Relaxed crystal structures

HfTaNb (P4/nmm), relaxed in r2SCAN:
{"group": "P4/nmm", "origin": 2, "cell": {"a": 3.356, "c": 10.345}, "sites": [["Hf", "2c", 0.25, 0.25, 0.101], ["Nb", "2c", 0.25, 0.25, 0.7291], ["Ta", "2c", 0.25, 0.25, 0.419]]}
